Relaxed structures: Zn3AsCl3

One point defect at a time was put into Zn3AsCl3: As-on-Cl antisite (site 3 of 3); Zn vacancy (site 2 of 3). The perfect cell has 28 atoms. Its lattice was held, and the atoms relaxed.

Zn3AsCl3 (Pm), relaxed in r2SCAN+rVV10:
{"group": "Pm", "cell": {"a": 6.475, "b": 4.025, "c": 6.641, "beta": 93.35}, "sites": [["As", "1a", 0.3501, 0, 0.9482], ["Cl", "1a", 0.8743, 0, 0.325], ["Cl", "1b", 0.4257, 0.5, 0.451], ["Cl", "1b", 0.8411, 0.5, 0.8511], ["Zn", "1a", 0.522, 0, 0.2678], ["Zn", "1a", 0.9973, 0, 0.0078], ["Zn", "1b", 0.4593, 0.5, 0.8121]]}

A neutral As-on-Cl antisite (site 3 of 3) in Zn3AsCl3 (Pm), 28-atom cell, spin-polarized, relaxed in r2SCAN:
28
Lattice="-6.3322 0 -6.6388 6.7618 0 -6.8133 6.547 -8.0726 -0.0872" pbc="T T T"
Zn 3.801 -4.025 -11.637
Cl -0.467 -0.012 -11.333
Cl 3.195 -6.054 -10.407
Cl 3.107 -2.053 -10.427
Zn 9.719 -6.054 -8.157
Zn 3.329 -1.966 -8.07
Zn 3.277 -6.054 -8.005
Zn -3.218 -2.07 -7.982
Cl 5.773 -1.991 -7.872
Cl -0.774 -2.045 -7.785
Cl 5.768 -6.054 -7.743
As 2.546 -3.985 -7.095
As 9.063 -4.028 -7.088
As -4.001 -0.051 -7.008
As 2.516 -0.009 -7.001
Zn 6.73 -3.993 -6.765
Zn 0.219 -8.056 -6.731
Zn 0.219 -4.053 -6.731
Zn 0.183 -0.044 -6.677
Zn 3.487 -8.019 -4.923
Zn 3.487 -4.089 -4.923
Zn 3.586 -0.011 -4.911
Cl 5.816 -3.864 -4.706
Cl -0.681 -4.024 -4.607
Cl -0.731 -0.173 -4.619
As 2.931 -6.054 -3.692
Cl 2.892 -1.984 -3.701
Cl 5.543 -6.054 -1.02

A neutral As-on-Cl antisite (site 3 of 3) in Zn3AsCl3 (Pm), 28-atom cell, spin-polarized, relaxed in PBEsol:
28
Lattice="-6.3103 0 -6.6182 6.7267 0 -6.7808 6.5185 -8.0288 -0.0813" pbc="T T T"
Zn 3.774 -4.005 -11.587
Cl -0.477 -0.011 -11.29
Cl 3.181 -6.022 -10.359
Cl 3.091 -2.036 -10.384
Zn 9.707 -6.022 -8.114
Zn 3.271 -6.022 -7.971
Zn -3.198 -2.062 -7.959
Zn 3.32 -1.953 -8.041
Cl -0.778 -2.033 -7.753
Cl 5.74 -1.982 -7.834
Cl 5.732 -6.022 -7.702
As 2.524 -3.961 -7.066
As 9.013 -4.009 -7.055
As -3.994 -0.053 -6.985
As 2.495 -0.006 -6.974
Zn 0.2 -4.029 -6.702
Zn 6.683 -3.972 -6.733
Zn 0.165 -0.042 -6.652
Zn 3.467 -7.986 -4.9
Zn 3.467 -4.057 -4.9
Zn 3.565 -0.01 -4.888
Cl 5.78 -3.837 -4.683
Cl -0.685 -4.003 -4.591
Cl -0.739 -0.178 -4.602
As 2.921 -6.022 -3.676
Cl 2.882 -1.979 -3.684
Cl 5.511 -6.022 -1.015
Zn 6.511 -8.015 -0.084

A neutral As-on-Cl antisite (site 3 of 3) in Zn3AsCl3 (Pm), 28-atom cell, spin-polarized, relaxed in r2SCAN+rVV10:
28
Lattice="-6.2172 0 -6.5073 6.7293 0 -6.7643 6.4733 -8.0497 -0.1285" pbc="T T T"
Zn 6.986 -8.035 -13.385
Zn 3.86 -4.018 -11.506
Cl -0.346 -0.012 -11.115
Cl 3.191 -6.037 -10.319
Cl 3.099 -2.047 -10.344
Zn 9.647 -6.037 -8.112
Zn 3.329 -1.961 -8.004
Zn 3.281 -6.037 -7.936
Zn -3.144 -2.064 -7.876
Cl 5.757 -1.986 -7.812
Cl 5.751 -6.037 -7.679
Cl -0.716 -2.039 -7.683
As 9.003 -4.011 -7.076
As 2.565 -3.976 -7.039
As -3.908 -0.049 -6.91
As 2.529 -0.014 -6.947
Zn 6.688 -3.979 -6.696
Zn 0.256 -4.04 -6.62
Zn 0.215 -0.046 -6.567
Zn 3.502 -8.011 -4.872
Zn 3.502 -4.063 -4.872
Zn 3.604 -0.007 -4.87
Cl 5.819 -3.849 -4.617
Cl -0.602 -4.013 -4.479
Cl -0.655 -0.176 -4.489
As 2.882 -6.037 -3.696
Cl 2.843 -1.978 -3.708
Cl 5.473 -6.037 -1.044

A neutral Zn vacancy (site 2 of 3) in Zn3AsCl3 (Pm), 28-atom cell, relaxed in r2SCAN:
27
Lattice="-6.3322 0 -6.6388 6.7618 0 -6.8133 6.547 -8.0726 -0.0872" pbc="T T T"
Zn 0.705 0 -13.136
Zn 3.814 -3.941 -11.566
Cl -0.439 0 -11.158
Cl 3.181 -6.07 -10.428
Cl 3.01 -2.179 -10.309
Zn 9.583 -6.055 -8.109
Zn 3.484 -5.928 -8.076
Cl 5.894 -5.916 -7.99
Zn -3.063 -2.144 -7.989
Zn 3.036 -2.017 -8.022
Cl -0.653 -2.157 -7.903
Cl 5.9 -1.852 -7.599
As 9.17 -4.011 -7.056
As -3.719 0 -7.116
As 2.623 -4.062 -6.969
As 2.396 0 -6.982
Zn 0.015 0 -6.904
Zn 6.851 -3.844 -6.713
Zn 0.304 -4.228 -6.626
Cl -2.023 0 -5.543
Zn 3.62 0 -4.965
Zn 3.599 -4.132 -4.84
Cl 5.897 -4.162 -4.652
Cl -0.65 -3.91 -4.565
Cl 2.967 -2.003 -3.702
Cl 2.796 -5.894 -3.583
Cl 5.685 -6.221 -0.873

A neutral Zn vacancy (site 2 of 3) in Zn3AsCl3 (Pm), 28-atom cell, relaxed in PBEsol:
27
Lattice="-6.3103 0 -6.6182 6.7267 0 -6.7808 6.5185 -8.0288 -0.0813" pbc="T T T"
Zn 0.668 0 -13.113
Zn 3.789 -3.914 -11.507
Cl -0.449 0 -11.132
Cl 3.167 -6.03 -10.387
Cl 3.038 -2.15 -10.247
Zn 9.589 -6.021 -8.05
Zn 3.468 -5.887 -8.053
Zn -3.05 -2.142 -7.971
Zn 3.07 -2.008 -7.969
Cl 5.858 -5.875 -7.941
Cl -0.66 -2.154 -7.86
Cl 5.834 -1.85 -7.573
As -3.724 0 -7.128
As 9.113 -3.986 -7.011
As 2.594 -4.043 -6.929
Zn -0.01 0 -6.855
As 2.372 0 -6.95
Zn 6.792 -3.84 -6.692
Zn 0.274 -4.189 -6.61
Cl -2.044 0 -5.541
Zn 3.598 0 -4.94
Zn 3.581 -4.115 -4.808
Cl 5.866 -4.129 -4.63
Cl -0.652 -3.9 -4.548
Cl 2.959 -1.999 -3.687
Cl 2.83 -5.879 -3.548
Cl 5.626 -6.178 -0.873

A neutral Zn vacancy (site 2 of 3) in Zn3AsCl3 (Pm), 28-atom cell, relaxed in r2SCAN+rVV10:
27
Lattice="-6.2172 0 -6.5073 6.7293 0 -6.7643 6.4733 -8.0497 -0.1285" pbc="T T T"
Zn 0.791 0 -12.909
Zn 3.858 -3.932 -11.434
Cl -0.332 0 -10.926
Cl 3.167 -6.056 -10.327
Cl 3.006 -2.146 -10.247
Zn 9.553 -6.047 -8.095
Zn 3.481 -5.915 -7.991
Zn 3.08 -2.002 -7.967
Cl 5.876 -5.888 -7.936
Zn -2.993 -2.135 -7.862
Cl -0.597 -2.162 -7.807
Cl 5.866 -1.838 -7.529
As 9.106 -4.014 -7.05
As -3.624 0 -6.966
As 2.633 -4.036 -6.922
As 2.431 0 -6.927
Zn 0.066 0 -6.789
Zn 6.8 -3.857 -6.663
Zn 0.327 -4.193 -6.534
Cl -1.904 0 -5.415
Zn 3.629 0 -4.908
Zn 3.602 -4.118 -4.798
Cl 5.889 -4.145 -4.576
Cl -0.584 -3.905 -4.447
Cl 2.911 -1.994 -3.691
Cl 2.75 -5.904 -3.611
Cl 5.61 -6.212 -0.893
